Relaxed structures from a DFT study of Cr in place of Al at the 180° domain wall on (10-10) in wurtzite AlN

They can include metastable forms and reference structures, such as a clean host or a free molecule. Learned potentials proposed many of the starting structures, and made any amorphous part.

The defect with the wall at one place (Al107CrN108, net moment 3 μB), relaxed in r2SCAN+rVV10:
216
Lattice="9.9454 0 0 0 9.3111 0 -0.0006 1.5534 24.2525" pbc="T T T"
N 2.713 2.244 0.942
Al 4.632 2.244 0.948
N 7.684 2.244 0.944
N 2.713 5.348 0.943
Al 4.633 5.348 0.949
N 7.684 5.348 0.945
N 2.712 8.451 0.942
Al 4.632 8.451 0.948
N 7.684 8.451 0.943
Al 9.604 2.245 0.951
Al 9.603 5.35 0.954
Al 9.604 8.452 0.951
N 0.243 0.692 1.816
Al 2.13 0.692 1.803
N 5.215 0.692 1.815
Al 7.102 0.692 1.804
N 0.243 3.796 1.817
Al 2.13 3.796 1.803
N 5.215 3.796 1.815
Al 7.102 3.795 1.805
N 0.243 6.901 1.818
Al 2.13 6.9 1.804
N 5.215 6.9 1.815
Al 7.102 6.9 1.805
N 2.722 0.69 3.602
Al 4.618 0.69 3.61
N 7.694 0.69 3.603
Al 9.591 0.691 3.611
N 2.722 3.794 3.602
Al 4.618 3.794 3.61
N 7.694 3.794 3.603
Al 9.591 3.794 3.611
N 2.722 6.898 3.603
Al 4.618 6.898 3.61
N 7.694 6.898 3.604
Al 9.591 6.898 3.611
N 0.236 2.242 4.498
Al 2.132 2.242 4.49
N 5.208 2.242 4.498
Al 7.104 2.242 4.491
N 0.236 5.346 4.497
Al 2.132 5.345 4.489
N 5.208 5.346 4.497
Al 7.104 5.345 4.49
N 0.236 8.45 4.498
Al 2.132 8.45 4.49
N 5.208 8.45 4.497
Al 7.104 8.449 4.491
N 2.73 2.24 6.285
Al 4.617 2.24 6.296
N 7.702 2.24 6.286
Al 9.589 2.24 6.296
N 2.73 5.343 6.284
Al 4.617 5.343 6.296
N 7.702 5.343 6.285
Al 9.589 5.343 6.295
N 2.73 8.448 6.284
Al 4.617 8.448 6.296
N 7.702 8.447 6.285
Al 9.589 8.448 6.295
Al 2.147 6.895 7.149
N 0.227 0.688 7.157
Al 2.146 0.688 7.151
N 5.199 0.688 7.158
Al 7.119 0.688 7.152
N 0.227 3.792 7.156
Al 2.147 3.792 7.151
N 5.199 3.792 7.158
Al 7.119 3.791 7.152
N 0.228 6.895 7.153
N 5.198 6.896 7.157
Al 7.118 6.895 7.151
Al 0.325 0.684 9.033
N 2.245 0.685 9.029
Al 5.298 0.686 9.036
N 7.217 0.685 9.03
Al 0.325 3.789 9.033
N 2.245 3.789 9.029
Al 5.298 3.789 9.036
N 7.217 3.789 9.03
Al 0.326 6.891 9.028
N 2.246 6.892 9.026
Al 5.298 6.893 9.035
N 7.216 6.892 9.028
Al 2.826 2.237 9.891
N 4.715 2.238 9.904
Al 7.8 2.237 9.892
N 9.687 2.237 9.898
Al 2.827 5.341 9.89
N 4.715 5.341 9.903
Al 7.799 5.341 9.891
N 9.687 5.342 9.896
Al 2.828 8.443 9.889
N 4.715 8.444 9.903
Al 7.799 8.443 9.891
N 9.686 8.44 9.894
Al 0.339 2.232 11.692
N 2.235 2.236 11.69
Al 5.315 2.236 11.697
N 7.21 2.236 11.691
Al 0.342 5.342 11.687
N 2.237 5.341 11.688
Al 5.313 5.341 11.697
N 7.207 5.341 11.689
Al 0.342 8.434 11.684
N 2.237 8.44 11.687
Al 5.313 8.443 11.696
N 7.207 8.44 11.689
Al 2.824 3.789 12.581
N 4.722 3.789 12.587
Al 7.795 3.79 12.581
N 9.694 3.794 12.569
Al 2.823 6.891 12.586
N 4.722 6.892 12.59
Al 7.795 6.891 12.585
N 9.695 6.888 12.586
Al 2.824 9.993 12.578
N 4.721 9.996 12.584
Al 7.797 9.991 12.58
N 9.695 9.979 12.561
Al 0.347 9.974 14.348
Al 0.344 3.793 14.353
N 2.239 3.792 14.374
Al 5.307 3.792 14.38
N 7.204 3.793 14.375
Al 0.336 6.886 14.38
N 2.234 6.892 14.38
Al 5.312 6.893 14.382
N 7.21 6.89 14.381
N 2.242 9.992 14.371
Al 5.304 9.994 14.378
N 7.198 9.988 14.373
Al 7.789 2.232 15.247
N 9.679 2.212 15.16
Al 2.818 2.236 15.268
N 4.725 2.239 15.279
Al 2.823 5.342 15.278
N 4.721 5.343 15.279
Al 7.796 5.339 15.279
N 9.697 5.331 15.283
Al 2.824 8.444 15.275
N 4.72 8.444 15.277
Al 7.795 8.444 15.275
N 9.694 8.44 15.271
Al 5.32 2.248 17.07
Cr 0.264 2.271 17.052
N 2.242 2.254 17.065
N 7.246 2.252 17.066
Al 0.342 5.367 17.082
N 2.238 5.353 17.073
Al 5.307 5.351 17.072
N 7.205 5.353 17.072
Al 0.342 8.454 17.063
N 2.238 8.455 17.069
Al 5.304 8.452 17.07
N 7.201 8.452 17.068
Al 2.818 3.802 17.976
N 4.725 3.795 17.969
Al 7.789 3.817 17.989
N 9.679 3.874 18.05
Al 2.824 6.905 17.97
N 4.72 6.902 17.971
Al 7.797 6.905 17.968
N 9.694 6.913 17.97
Al 2.816 10.009 17.966
N 4.724 10.01 17.966
Al 7.786 9.995 17.976
N 9.677 9.963 18.001
Al 0.345 3.813 19.801
N 2.242 3.804 19.772
Al 5.302 3.8 19.77
N 7.198 3.802 19.774
Al 0.333 6.908 19.769
N 2.233 6.906 19.762
Al 5.31 6.904 19.765
N 7.21 6.905 19.762
Al 0.34 10.014 19.777
N 2.237 10.01 19.763
Al 5.303 10.008 19.765
N 7.201 10.009 19.766
Al 2.827 2.249 20.657
N 4.72 2.247 20.662
Al 7.797 2.249 20.658
N 9.693 2.252 20.671
Al 2.827 5.358 20.659
N 4.721 5.355 20.661
Al 7.801 5.355 20.66
N 9.695 5.367 20.685
Al 2.825 8.456 20.654
N 4.72 8.455 20.659
Al 7.8 8.457 20.656
N 9.694 8.459 20.668
N 2.227 2.248 22.45
N 2.228 8.456 22.448
N 7.2 8.455 22.449
Al 0.339 2.249 22.467
Al 5.312 2.248 22.46
N 7.2 2.248 22.451
Al 0.341 5.359 22.473
N 2.229 5.354 22.453
Al 5.312 5.353 22.46
N 7.199 5.353 22.453
Al 0.34 8.456 22.464
Al 5.312 8.456 22.458
Al 2.811 3.8 23.317
N 4.731 3.8 23.322
Al 7.784 3.8 23.318
N 9.704 3.802 23.328
Al 2.812 6.905 23.318
N 4.731 6.905 23.323
Al 7.784 6.905 23.32
N 9.704 6.909 23.332
Al 2.811 10.007 23.317
N 4.73 10.007 23.322
Al 7.784 10.007 23.318
N 9.703 10.008 23.327

The defect with the wall at one place (Al107CrN108, net moment 3 μB), relaxed in r2SCAN+rVV10:
216
Lattice="9.9454 0 0 0 9.3111 0 -0.0006 1.5534 24.2525" pbc="T T T"
N 2.724 2.235 0.936
Al 4.642 2.236 0.943
N 7.695 2.236 0.935
Al 9.614 2.235 0.936
N 2.723 5.34 0.939
Al 4.642 5.34 0.945
N 7.695 5.339 0.938
Al 9.615 5.339 0.942
N 2.723 8.443 0.938
Al 4.642 8.444 0.944
N 7.695 8.444 0.937
Al 9.615 8.443 0.942
N 0.253 0.686 1.805
Al 2.141 0.685 1.799
N 5.226 0.685 1.812
Al 7.113 0.685 1.799
N 0.254 3.783 1.802
Al 2.141 3.786 1.799
N 5.225 3.788 1.811
Al 7.113 3.787 1.798
N 0.253 6.891 1.807
Al 2.14 6.891 1.8
N 5.226 6.892 1.812
Al 7.114 6.892 1.8
N 2.733 0.685 3.597
Al 4.627 0.685 3.605
N 7.703 0.685 3.597
Al 9.598 0.686 3.595
N 2.733 3.783 3.597
Al 4.627 3.786 3.605
N 7.703 3.783 3.596
Al 9.598 3.777 3.593
N 2.73 6.89 3.6
Al 4.625 6.891 3.605
N 7.705 6.891 3.598
Al 9.601 6.887 3.6
N 0.245 2.231 4.494
Al 2.145 2.234 4.494
N 5.218 2.235 4.498
Al 7.117 2.235 4.494
N 0.245 5.323 4.47
Al 2.143 5.334 4.489
N 5.219 5.339 4.493
Al 7.116 5.337 4.486
N 0.246 8.449 4.477
Al 2.145 8.445 4.489
N 5.218 8.443 4.495
Al 7.116 8.443 4.489
N 2.73 2.234 6.289
Al 4.628 2.236 6.29
N 7.706 2.235 6.289
Al 9.604 2.23 6.288
N 2.742 5.331 6.281
Al 4.636 5.337 6.286
N 7.698 5.335 6.279
Al 9.593 5.317 6.257
N 2.736 8.448 6.284
Al 4.633 8.447 6.288
N 7.701 8.446 6.283
Al 9.596 8.447 6.262
N 0.261 6.867 7.069
N 0.243 0.674 7.191
Al 2.144 0.682 7.188
N 5.219 0.686 7.188
Al 7.117 0.685 7.186
N 0.246 3.784 7.18
Al 2.145 3.788 7.184
N 5.22 3.787 7.186
Al 7.116 3.788 7.183
Al 2.151 6.887 7.156
N 5.215 6.893 7.187
Al 7.121 6.89 7.176
N 2.736 0.696 8.98
Al 4.633 0.693 8.981
N 7.702 0.695 8.981
Al 9.597 0.71 8.989
N 2.739 3.795 8.976
Al 4.635 3.795 8.979
N 7.702 3.797 8.977
Al 9.598 3.797 8.972
N 2.694 6.905 8.974
Al 4.62 6.902 8.978
N 7.698 6.907 8.973
Cr 9.675 6.924 8.961
Al 2.143 2.248 9.876
N 5.219 2.245 9.879
Al 7.116 2.247 9.879
N 0.246 2.255 9.878
N 0.262 5.305 9.91
Al 2.154 5.337 9.884
N 5.216 5.353 9.874
Al 7.124 5.352 9.875
N 5.215 8.449 9.877
Al 2.151 8.47 9.897
Al 7.121 8.455 9.884
N 0.26 8.528 9.957
N 2.73 2.248 11.67
Al 4.63 2.247 11.673
N 7.707 2.248 11.67
Al 9.607 2.251 11.677
N 2.739 5.352 11.674
Al 4.636 5.351 11.674
N 7.702 5.352 11.671
Al 9.6 5.357 11.685
N 2.742 8.456 11.682
Al 4.638 8.454 11.678
N 7.698 8.458 11.68
Al 9.595 8.467 11.709
N 0.245 3.802 12.576
Al 2.139 3.8 12.564
N 5.219 3.798 12.567
Al 7.114 3.799 12.562
N 0.247 6.906 12.579
Al 2.142 6.903 12.566
N 5.22 6.901 12.57
Al 7.113 6.903 12.565
N 0.245 10.02 12.593
Al 2.138 10.009 12.568
N 5.218 10.009 12.569
Al 7.112 10.012 12.567
N 2.74 3.798 14.357
Al 4.627 3.798 14.366
N 7.711 3.799 14.356
Al 9.6 3.799 14.372
N 2.74 6.902 14.36
Al 4.627 6.902 14.368
N 7.712 6.902 14.358
Al 9.601 6.903 14.375
N 2.74 10.007 14.361
Al 4.627 10.007 14.368
N 7.71 10.008 14.361
Al 9.598 10.012 14.381
Al 2.155 2.248 15.228
N 5.208 2.248 15.231
Al 7.127 2.248 15.226
N 0.236 2.251 15.241
Al 2.156 5.35 15.226
N 5.209 5.35 15.23
N 0.236 5.35 15.235
Al 7.128 5.35 15.225
N 0.235 8.456 15.236
Al 2.156 8.454 15.226
N 5.209 8.454 15.23
Al 7.128 8.454 15.225
Al 0.337 2.246 17.115
N 2.256 2.244 17.106
Al 5.307 2.245 17.109
N 7.227 2.245 17.104
Al 0.336 5.348 17.111
N 2.256 5.348 17.104
Al 5.308 5.348 17.108
N 7.228 5.348 17.102
Al 0.336 8.452 17.112
N 2.256 8.451 17.104
Al 5.308 8.452 17.108
N 7.227 8.452 17.103
Al 2.838 3.796 17.966
N 4.725 3.796 17.976
Al 7.809 3.796 17.965
N 9.697 3.797 17.979
Al 2.838 6.899 17.965
N 4.725 6.9 17.975
Al 7.81 6.9 17.964
N 9.697 6.9 17.977
Al 2.838 10.003 17.966
N 4.725 10.003 17.976
Al 7.81 10.004 17.964
N 9.697 10.004 17.978
Al 0.349 3.795 19.772
N 2.245 3.794 19.764
Al 5.322 3.795 19.771
N 7.218 3.794 19.764
Al 0.349 6.898 19.771
N 2.245 6.898 19.764
Al 5.322 6.898 19.77
N 7.218 6.898 19.763
Al 0.349 10.001 19.772
N 2.245 10.001 19.764
Al 5.322 10.002 19.771
N 7.218 10.001 19.763
Al 2.835 2.242 20.651
N 4.731 2.242 20.658
Al 7.808 2.242 20.65
N 9.704 2.242 20.658
Al 2.836 5.346 20.651
N 4.731 5.346 20.658
Al 7.808 5.346 20.651
N 9.704 5.347 20.658
Al 2.835 8.449 20.651
N 4.731 8.45 20.659
Al 7.808 8.45 20.651
N 9.704 8.45 20.659
N 2.238 2.24 22.446
N 7.21 2.24 22.445
N 2.238 5.344 22.446
N 7.21 5.345 22.445
N 2.238 8.447 22.446
N 7.21 8.448 22.445
Al 0.35 2.24 22.456
Al 5.323 2.24 22.457
Al 0.35 5.344 22.456
Al 5.323 5.345 22.457
Al 0.35 8.448 22.457
Al 5.323 8.448 22.457
Al 2.821 3.792 23.312
N 4.741 3.792 23.318
Al 7.792 3.792 23.31
N 9.712 3.792 23.314
Al 2.821 6.896 23.313
N 4.741 6.896 23.319
Al 7.793 6.896 23.312
N 9.713 6.896 23.317
Al 2.821 9.999 23.313
N 4.741 10 23.319
Al 7.793 9.999 23.312
N 9.713 10 23.317

The defect with the wall at one place (Al107CrN108, net moment 3 μB), relaxed in r2SCAN+rVV10:
216
Lattice="9.9454 0 0 0 9.3111 0 -0.0006 1.5534 24.2525" pbc="T T T"
N 2.713 2.242 0.936
Al 4.633 2.242 0.943
N 7.686 2.242 0.937
Al 9.605 2.242 0.942
N 2.713 5.347 0.936
Al 4.633 5.347 0.943
N 7.686 5.347 0.937
Al 9.605 5.347 0.942
N 2.713 8.45 0.937
Al 4.633 8.45 0.943
N 7.686 8.45 0.938
Al 9.605 8.45 0.943
N 0.244 0.691 1.809
Al 2.131 0.691 1.798
N 5.216 0.691 1.81
Al 7.104 0.691 1.8
N 0.244 3.795 1.805
Al 2.131 3.795 1.796
N 5.216 3.795 1.809
Al 7.103 3.795 1.798
N 0.244 6.898 1.809
Al 2.131 6.898 1.798
N 5.216 6.898 1.81
Al 7.104 6.898 1.8
N 2.723 0.692 3.597
Al 4.619 0.691 3.605
N 7.696 0.692 3.599
Al 9.592 0.692 3.603
N 2.724 3.795 3.594
Al 4.619 3.795 3.603
N 7.695 3.795 3.596
Al 9.591 3.795 3.597
N 2.723 6.898 3.597
Al 4.619 6.898 3.605
N 7.696 6.898 3.599
Al 9.592 6.898 3.603
N 0.237 2.247 4.485
Al 2.133 2.245 4.482
N 5.21 2.244 4.492
Al 7.105 2.244 4.485
N 0.237 5.343 4.485
Al 2.133 5.345 4.482
N 5.21 5.346 4.492
Al 7.105 5.346 4.485
N 0.235 8.45 4.489
Al 2.131 8.45 4.482
N 5.211 8.45 4.492
Al 7.108 8.451 4.487
N 2.733 2.249 6.276
Al 4.618 2.246 6.29
N 7.701 2.244 6.281
Al 9.59 2.249 6.281
N 2.733 5.342 6.276
Al 4.618 5.344 6.291
N 7.701 5.346 6.28
Al 9.59 5.343 6.281
N 2.733 8.451 6.274
Al 4.618 8.451 6.289
N 7.703 8.451 6.286
Al 9.593 8.451 6.291
N 0.239 0.703 7.127
Al 2.155 0.695 7.136
Al 7.114 0.694 7.148
Al 2.145 3.795 7.149
N 0.238 6.888 7.128
Al 2.154 6.896 7.137
Al 7.114 6.897 7.148
N 5.193 0.692 7.153
N 0.224 3.796 7.154
N 5.201 3.795 7.158
Al 7.121 3.795 7.152
N 5.194 6.898 7.153
Al 0.329 0.706 8.998
N 2.249 0.696 9.017
Al 5.286 0.695 9.032
N 7.201 0.701 9.027
Al 0.32 3.796 9.034
N 2.239 3.795 9.03
Al 5.297 3.795 9.037
N 7.218 3.796 9.032
Al 0.328 6.887 8.999
N 2.248 6.895 9.018
Al 5.287 6.895 9.032
N 7.202 6.891 9.027
N 9.66 8.454 9.765
Al 2.823 2.244 9.893
N 4.709 2.246 9.906
Al 7.795 2.242 9.896
N 9.685 2.24 9.903
Al 2.823 5.347 9.893
N 4.71 5.345 9.906
Al 7.795 5.349 9.897
N 9.686 5.353 9.905
Al 2.818 8.451 9.883
N 4.713 8.451 9.906
Al 7.788 8.452 9.86
Al 0.342 2.248 11.701
N 2.235 2.242 11.695
Al 5.306 2.244 11.7
N 7.202 2.244 11.696
Al 0.342 5.339 11.703
N 2.235 5.346 11.695
Al 5.307 5.345 11.701
N 7.202 5.345 11.696
Cr 0.266 8.447 11.674
N 2.239 8.449 11.689
Al 5.321 8.45 11.697
N 7.243 8.449 11.688
Al 2.82 3.794 12.593
N 4.718 3.794 12.595
Al 7.792 3.794 12.593
N 9.691 3.793 12.595
Al 2.814 6.899 12.596
N 4.722 6.902 12.592
Al 7.784 6.886 12.606
Al 2.814 10 12.595
N 4.722 9.998 12.591
Al 7.783 10.013 12.605
N 9.678 10.05 12.649
N 9.679 6.847 12.654
Al 0.333 3.794 14.393
N 2.232 3.794 14.386
Al 5.31 3.794 14.388
N 7.208 3.794 14.387
Al 0.344 6.897 14.414
N 2.239 6.897 14.393
Al 5.303 6.898 14.391
N 7.198 6.898 14.395
Al 0.343 10.001 14.411
N 2.239 10.002 14.392
Al 5.303 10.001 14.39
N 7.198 10.001 14.394
Al 2.822 2.245 15.285
N 4.719 2.244 15.284
Al 7.796 2.242 15.287
N 9.693 2.246 15.298
Al 2.822 5.343 15.286
N 4.719 5.344 15.284
Al 7.797 5.346 15.287
N 9.693 5.34 15.3
Al 2.824 8.45 15.287
N 4.718 8.45 15.286
Al 7.793 8.45 15.288
N 9.691 8.449 15.297
Al 0.336 2.245 17.085
N 2.234 2.243 17.078
Al 5.308 2.243 17.076
N 7.205 2.243 17.078
Al 0.336 5.343 17.086
N 2.235 5.345 17.078
Al 5.308 5.346 17.077
N 7.205 5.346 17.078
Al 0.335 8.45 17.086
N 2.233 8.45 17.078
Al 5.309 8.45 17.078
N 7.206 8.45 17.079
Al 2.824 3.794 17.973
N 4.721 3.794 17.972
Al 7.795 3.794 17.973
N 9.692 3.794 17.981
Al 2.823 6.898 17.972
N 4.72 6.898 17.971
Al 7.795 6.898 17.972
N 9.693 6.897 17.977
Al 2.823 10.002 17.972
N 4.72 10.002 17.971
Al 7.795 10.002 17.972
N 9.693 10.003 17.977
Al 0.335 3.795 19.77
N 2.234 3.795 19.765
Al 5.308 3.795 19.765
N 7.206 3.795 19.765
Al 0.335 6.898 19.768
N 2.234 6.899 19.764
Al 5.308 6.899 19.764
N 7.206 6.899 19.764
Al 0.335 10.003 19.768
N 2.234 10.003 19.764
Al 5.308 10.002 19.764
N 7.206 10.003 19.764
Al 2.826 2.243 20.653
N 4.721 2.243 20.658
Al 7.798 2.243 20.653
N 9.693 2.243 20.661
Al 2.826 5.347 20.653
N 4.721 5.347 20.658
Al 7.798 5.347 20.653
N 9.693 5.347 20.661
Al 2.826 8.451 20.652
N 4.721 8.451 20.657
Al 7.798 8.451 20.653
N 9.693 8.451 20.66
N 2.227 2.243 22.446
N 7.2 2.243 22.446
N 2.227 5.347 22.446
N 7.2 5.347 22.446
N 2.227 8.451 22.445
N 7.2 8.451 22.446
Al 0.34 2.243 22.457
Al 5.312 2.243 22.456
Al 0.34 5.347 22.457
Al 5.312 5.347 22.456
Al 0.34 8.451 22.457
Al 5.312 8.451 22.455
Al 2.811 3.795 23.312
N 4.731 3.795 23.318
Al 7.783 3.795 23.312
N 9.703 3.795 23.318
Al 2.811 6.899 23.312
N 4.731 6.899 23.317
Al 7.783 6.899 23.312
N 9.703 6.9 23.318
Al 2.811 10.003 23.313
N 4.731 10.003 23.318
Al 7.783 10.003 23.313
N 9.703 10.003 23.319

The defect with the wall at one place (Al107CrN108, net moment 3 μB), relaxed in r2SCAN+rVV10:
216
Lattice="9.9454 0 0 0 9.3111 0 -0.0006 1.5534 24.2525" pbc="T T T"
N 2.714 2.242 0.937
Al 4.634 2.242 0.943
N 7.686 2.242 0.938
Al 9.606 2.241 0.941
N 2.714 5.346 0.937
Al 4.634 5.346 0.943
N 7.686 5.346 0.938
Al 9.606 5.346 0.941
N 2.714 8.449 0.938
Al 4.634 8.449 0.943
N 7.686 8.449 0.939
Al 9.606 8.449 0.943
N 0.245 0.69 1.808
Al 2.133 0.69 1.8
N 5.218 0.69 1.811
Al 7.105 0.69 1.8
N 0.245 3.794 1.805
Al 2.133 3.794 1.798
N 5.217 3.794 1.809
Al 7.104 3.794 1.798
N 0.245 6.897 1.808
Al 2.133 6.897 1.8
N 5.218 6.897 1.811
Al 7.105 6.897 1.8
N 2.725 0.691 3.598
Al 4.62 0.69 3.604
N 7.698 0.691 3.598
Al 9.593 0.691 3.601
N 2.726 3.794 3.595
Al 4.62 3.794 3.603
N 7.697 3.794 3.596
Al 9.592 3.794 3.595
N 2.725 6.897 3.598
Al 4.62 6.897 3.604
N 7.698 6.897 3.598
Al 9.593 6.897 3.601
N 0.24 2.246 4.484
Al 2.139 2.244 4.488
N 5.212 2.243 4.493
Al 7.11 2.243 4.489
N 0.24 5.342 4.484
Al 2.139 5.344 4.488
N 5.212 5.345 4.493
Al 7.11 5.345 4.489
N 0.24 8.45 4.487
Al 2.139 8.45 4.489
N 5.213 8.45 4.494
Al 7.112 8.45 4.49
N 2.729 2.245 6.282
Al 4.626 2.243 6.287
N 7.698 2.245 6.283
Al 9.597 2.25 6.274
N 2.729 5.343 6.281
Al 4.626 5.345 6.287
N 7.698 5.343 6.283
Al 9.597 5.338 6.274
N 2.727 8.45 6.284
Al 4.626 8.45 6.287
N 7.702 8.45 6.284
Al 9.602 8.45 6.279
N 0.243 0.703 7.153
Al 2.138 0.694 7.169
N 5.216 0.69 7.18
Al 7.109 0.692 7.17
N 0.239 3.794 7.181
Al 2.136 3.794 7.175
N 5.213 3.794 7.184
Al 7.108 3.794 7.178
N 0.243 6.885 7.153
Al 2.138 6.894 7.169
N 5.216 6.898 7.18
Al 7.11 6.896 7.17
Al 9.597 0.708 8.942
Al 9.597 6.881 8.941
N 2.746 0.699 8.961
Al 4.629 0.694 8.979
N 7.71 0.695 8.966
N 2.731 3.794 8.972
Al 4.619 3.794 8.981
N 7.707 3.794 8.975
Al 9.595 3.794 8.982
N 2.746 6.889 8.961
Al 4.629 6.895 8.979
N 7.71 6.894 8.966
N 0.276 8.45 9.707
N 0.229 2.238 9.846
Al 2.151 2.24 9.841
N 5.203 2.244 9.846
Al 7.122 2.243 9.845
N 0.229 5.35 9.846
Al 2.151 5.348 9.84
N 5.203 5.345 9.846
Al 7.122 5.346 9.845
Al 2.161 8.45 9.808
N 5.217 8.45 9.847
Al 7.134 8.45 9.829
Al 0.326 2.247 11.732
N 2.244 2.244 11.72
Al 5.287 2.242 11.725
N 7.206 2.244 11.725
Al 0.326 5.343 11.732
N 2.244 5.346 11.719
Al 5.287 5.347 11.725
N 7.206 5.346 11.725
Cr 0.207 8.451 11.654
N 2.21 8.45 11.686
Al 5.316 8.45 11.723
N 7.274 8.45 11.713
Al 2.821 3.795 12.589
N 4.708 3.795 12.597
Al 7.794 3.795 12.589
N 9.682 3.795 12.598
Al 2.801 6.906 12.582
N 4.704 6.909 12.589
Al 7.791 6.881 12.611
Al 2.801 9.995 12.582
N 4.704 9.991 12.589
Al 7.79 10.02 12.612
N 9.665 6.844 12.663
N 9.664 10.057 12.664
Al 0.329 3.795 14.399
N 2.226 3.795 14.386
Al 5.308 3.795 14.392
N 7.204 3.795 14.388
Al 0.339 6.899 14.417
N 2.234 6.9 14.388
Al 5.295 6.9 14.394
N 7.187 6.899 14.398
Al 0.339 10.002 14.417
N 2.234 10.001 14.388
Al 5.295 10.001 14.394
N 7.187 10.002 14.398
Al 2.814 2.245 15.282
N 4.713 2.245 15.282
Al 7.79 2.243 15.288
N 9.688 2.248 15.302
Al 2.814 5.345 15.282
N 4.713 5.345 15.282
Al 7.79 5.347 15.288
N 9.688 5.342 15.302
Al 2.815 8.45 15.286
N 4.711 8.45 15.287
Al 7.785 8.45 15.289
N 9.684 8.45 15.3
Al 0.332 2.246 17.087
N 2.23 2.244 17.077
Al 5.303 2.243 17.076
N 7.2 2.244 17.079
Al 0.332 5.344 17.087
N 2.23 5.347 17.077
Al 5.303 5.347 17.076
N 7.2 5.346 17.079
Al 0.33 8.45 17.087
N 2.228 8.45 17.079
Al 5.304 8.45 17.078
N 7.2 8.451 17.081
Al 2.819 3.795 17.971
N 4.716 3.795 17.971
Al 7.791 3.795 17.973
N 9.688 3.795 17.982
Al 2.818 6.898 17.971
N 4.715 6.898 17.971
Al 7.791 6.898 17.973
N 9.688 6.898 17.978
Al 2.818 10.003 17.971
N 4.715 10.003 17.971
Al 7.791 10.003 17.973
N 9.688 10.004 17.978
Al 0.333 3.795 19.77
N 2.232 3.795 19.764
Al 5.305 3.795 19.764
N 7.203 3.795 19.765
Al 0.332 6.899 19.768
N 2.231 6.899 19.764
Al 5.305 6.899 19.764
N 7.203 6.899 19.765
Al 0.332 10.003 19.768
N 2.231 10.003 19.764
Al 5.305 10.003 19.764
N 7.203 10.003 19.765
Al 2.824 2.243 20.653
N 4.718 2.243 20.658
Al 7.796 2.243 20.654
N 9.691 2.243 20.662
Al 2.824 5.347 20.653
N 4.718 5.347 20.658
Al 7.796 5.347 20.654
N 9.691 5.347 20.662
Al 2.823 8.451 20.652
N 4.718 8.451 20.658
Al 7.796 8.451 20.653
N 9.691 8.451 20.66
N 2.226 2.243 22.447
N 7.198 2.243 22.447
N 2.226 5.347 22.447
N 7.198 5.347 22.447
N 2.226 8.451 22.446
N 7.198 8.451 22.447
Al 0.339 2.243 22.457
Al 5.311 2.243 22.455
Al 0.339 5.347 22.457
Al 5.311 5.347 22.455
Al 0.339 8.451 22.456
Al 5.311 8.451 22.455
Al 2.811 3.795 23.312
N 4.73 3.795 23.318
Al 7.783 3.795 23.313
N 9.702 3.795 23.318
Al 2.811 6.899 23.312
N 4.73 6.899 23.318
Al 7.782 6.899 23.312
N 9.702 6.899 23.318
Al 2.811 10.003 23.313
N 4.73 10.003 23.318
Al 7.783 10.003 23.313
N 9.702 10.003 23.319
